Relaxed structures from a DFT study of NF3 adsorbed on Ge(100)-(2×1), with one H on each dimer atom

They can include metastable forms and reference structures, such as a clean host or a free molecule. Learned potentials proposed many of the starting structures, and made any amorphous part.

A slab (F3Ge56H24N), relaxed in r2SCAN+rVV10 with the first 32 atoms held:
84
Lattice="11.3135 0 0 0 11.3135 0 0 0 28" pbc="T T F"
H 3.677 0.849 5.007
H 9.331 0.846 5
H 4.808 1.98 5.007
H 10.467 1.982 5
H 0.846 3.674 5
H 6.505 3.677 5.007
H 1.982 4.811 5
H 7.637 4.808 5.007
H 3.674 6.503 5
H 9.334 6.505 5.007
H 4.811 7.639 5
H 10.465 7.637 5.007
H 0.849 9.334 5.007
H 6.503 9.331 5
H 1.98 10.465 5.007
H 7.639 10.467 5
Ge 2.828 0 5.937
Ge 8.485 0 5.937
Ge 0 2.828 5.937
Ge 5.657 2.828 5.937
Ge 2.828 5.657 5.937
Ge 8.485 5.657 5.937
Ge 0 8.485 5.937
Ge 5.657 8.485 5.937
Ge 1.414 1.414 7.352
Ge 7.071 1.414 7.352
Ge 4.243 4.243 7.352
Ge 9.899 4.243 7.352
Ge 1.414 7.071 7.352
Ge 7.071 7.071 7.352
Ge 4.243 9.899 7.352
Ge 9.899 9.899 7.352
Ge 11.291 0.023 8.758
Ge 8.508 2.806 8.758
Ge 2.805 2.851 8.758
Ge 0.022 5.634 8.759
Ge 5.635 5.679 8.758
Ge 2.85 8.463 8.758
Ge 8.463 8.507 8.758
Ge 5.679 11.291 8.758
Ge 4.242 1.414 10.083
Ge 7.072 4.243 10.083
Ge 9.899 7.07 10.085
Ge 1.414 9.899 10.083
Ge 9.902 1.417 10.255
Ge 1.413 4.242 10.256
Ge 4.241 7.069 10.254
Ge 7.071 9.9 10.253
Ge 2.828 -0.001 11.445
Ge 5.657 2.829 11.442
Ge 8.486 5.655 11.447
Ge 0 8.486 11.445
Ge 8.487 0.002 11.711
Ge 0.001 2.829 11.722
Ge 2.826 5.656 11.715
Ge 5.656 8.484 11.711
Ge 1.5 1.329 13.008
Ge 6.991 1.498 12.998
Ge 4.325 4.159 13.002
Ge 9.816 4.328 13.013
Ge 7.152 6.989 13.001
Ge 1.329 7.154 13.005
Ge 9.983 9.819 13.001
Ge 4.16 9.979 13.001
Ge 5.133 0.525 14.257
Ge 3.371 2.289 14.26
Ge 7.948 3.361 14.264
Ge 6.185 5.127 14.261
Ge 10.776 6.198 14.266
Ge 9.011 7.961 14.259
Ge 2.298 9.015 14.263
Ge 0.533 10.779 14.265
H 5.511 0.149 15.7
H 3.018 2.661 15.71
F 0.039 2.89 15.747
H 8.31 2.98 15.709
H 5.806 5.505 15.704
H 11.146 5.842 15.715
H 8.633 8.339 15.702
H 2.677 8.637 15.705
H 0.152 11.148 15.709
N 0.325 2.712 17.097
F 1.087 3.83 17.369
F 10.434 3.048 17.679

A slab (F3Ge56H24N), relaxed in r2SCAN+rVV10 with the first 32 atoms held:
84
Lattice="11.3135 0 0 0 11.3135 0 0 0 28" pbc="T T F"
H 3.677 0.849 5.007
H 9.331 0.846 5
H 4.808 1.98 5.007
H 10.467 1.982 5
H 0.846 3.674 5
H 6.505 3.677 5.007
H 1.982 4.811 5
H 7.637 4.808 5.007
H 3.674 6.503 5
H 9.334 6.505 5.007
H 4.811 7.639 5
H 10.465 7.637 5.007
H 0.849 9.334 5.007
H 6.503 9.331 5
H 1.98 10.465 5.007
H 7.639 10.467 5
Ge 2.828 0 5.937
Ge 8.485 0 5.937
Ge 0 2.828 5.937
Ge 5.657 2.828 5.937
Ge 2.828 5.657 5.937
Ge 8.485 5.657 5.937
Ge 0 8.485 5.937
Ge 5.657 8.485 5.937
Ge 1.414 1.414 7.352
Ge 7.071 1.414 7.352
Ge 4.243 4.243 7.352
Ge 9.899 4.243 7.352
Ge 1.414 7.071 7.352
Ge 7.071 7.071 7.352
Ge 4.243 9.899 7.352
Ge 9.899 9.899 7.352
Ge 11.287 0.026 8.762
Ge 2.831 2.84 8.756
Ge 8.513 2.801 8.763
Ge 0.004 5.641 8.755
Ge 5.631 5.683 8.762
Ge 2.847 8.467 8.756
Ge 8.473 8.482 8.756
Ge 5.673 11.31 8.755
Ge 4.275 1.438 10.13
Ge 7.072 4.243 10.082
Ge 9.877 7.04 10.13
Ge 1.413 9.902 10.082
Ge 1.415 4.239 10.196
Ge 7.075 9.899 10.196
Ge 9.9 1.415 10.271
Ge 4.236 7.078 10.254
Ge 2.829 0.01 11.444
Ge 11.305 8.486 11.444
Ge 5.7 2.874 11.517
Ge 8.441 5.615 11.516
Ge 0.035 2.856 11.685
Ge 2.779 5.657 11.668
Ge 5.656 8.536 11.669
Ge 8.459 11.278 11.684
Ge 1.496 1.336 12.997
Ge 6.989 1.438 13.027
Ge 4.241 4.178 12.983
Ge 9.875 4.327 13.027
Ge 7.138 7.076 12.983
Ge 1.319 7.155 12.995
Ge 9.98 9.819 12.997
Ge 4.159 9.995 12.996
Ge 2.302 9.012 14.248
Ge 5.108 0.529 14.295
H 9.875 1.445 14.32
Ge 3.345 2.299 14.277
Ge 8.778 2.537 14.256
Ge 5.701 5.616 14.289
Ge 10.786 6.206 14.296
Ge 9.018 7.971 14.278
Ge 0.534 10.781 14.256
F 6.843 4.477 15.026
H 5.031 6.286 15.502
H 5.48 0.145 15.732
H 2.963 2.69 15.712
H 11.174 5.837 15.733
H 8.627 8.354 15.713
H 2.693 8.622 15.683
H 0.166 11.149 15.7
N 8.551 2.769 16.212
F 8.359 1.41 16.602
F 9.909 2.986 16.591
